Relaxed point defects in Tm6TaO12 (R-3)

Each is one defect in a periodic cell, named by the atoms that it adds and removes. Nearby atoms may have rearranged, and its site needn't be the most stable one. Unless it was free, the lattice is the bulk crystal's, which may come from another functional.

One O vacancy (O47Ta4Tm24, net moment 1.9 μB), relaxed in r2SCAN:
75
Lattice="4.8108 8.3326 0 -14.4324 -8.3326 0 -24.054 -13.8876 12.1619" pbc="T T T"
Tm -7.09 -2.397 0.151
Tm -3.358 -1.043 0.169
Tm 0.776 3.368 0.19
O -5.555 -0.944 0.584
O -1.223 4.011 0.602
O 1.95 5.222 0.641
O -13.302 -7.056 1.04
O -9.075 -1.641 1.016
O -1.658 0.282 1.079
O -10.15 -4.013 1.978
O -5.89 1.494 2.018
O -2.958 2.401 2.143
O -6.798 -2.485 2.419
O -18.042 -9.598 2.457
O -13.762 -4.769 2.553
Tm -5.633 -0.656 2.842
Tm -15.907 -4.413 2.852
Tm -12.175 -3.203 2.877
Tm -12.668 -6.551 3.134
Ta -4.723 2.801 3.063
Tm -16.8 -8.076 3.167
Tm -8.831 -2.114 3.224
O -10.878 -1.602 3.618
O -7.669 -0.275 3.604
O -18.704 -7.22 4.054
O -11.187 -5.21 4.097
O -8.467 -4.228 4.072
O -19.881 -9.56 5.013
O -15.485 -4.175 5.03
O -12.757 -3.107 5.05
O -16.289 -7.899 5.334
O -13.304 -6.683 5.291
O -8.893 -1.82 5.477
Tm -21.832 -8.664 5.853
Tm -11.08 -1.728 5.881
Ta -19.251 -11.1 6.065
Tm -15.197 -6.11 6.129
Tm -18.435 -7.653 6.247
Tm -11.906 -5.141 6.244
Tm -22.638 -12.088 6.286
O -20.493 -7.092 6.636
O -24.826 -12.003 6.676
O -17.303 -5.822 6.715
O -18.119 -9.767 7.043
O -20.921 -10.837 7.113
O -13.872 -4.377 7.142
O -25.185 -9.598 8.08
O -22.416 -8.615 8.051
O -15.007 -6.66 8.184
O -26.032 -13.594 8.52
O -22.852 -12.318 8.54
O -18.526 -7.395 8.519
Tm -24.872 -11.725 8.933
Tm -20.728 -7.324 8.92
Tm -17.014 -5.917 8.992
Ta -24.054 -8.356 9.155
Tm -28.077 -13.276 9.331
Tm -21.509 -10.743 9.293
Tm -17.779 -9.336 9.271
O -26.912 -11.396 9.73
O -19.985 -9.259 9.704
O -15.668 -4.322 9.751
O -30.564 -16.366 10.148
O -27.744 -15.391 10.17
O -23.492 -9.946 10.159
O -31.999 -14.213 11.147
O -20.37 -6.845 11.125
O -24.63 -12.275 11.153
O -35.646 -19.153 11.562
O -32.456 -17.916 11.553
O -28.109 -12.964 11.6
Tm -34.482 -17.287 11.977
Tm -30.318 -12.888 11.99
Tm -26.583 -11.493 12.001
Ta -33.68 -13.909 12.16
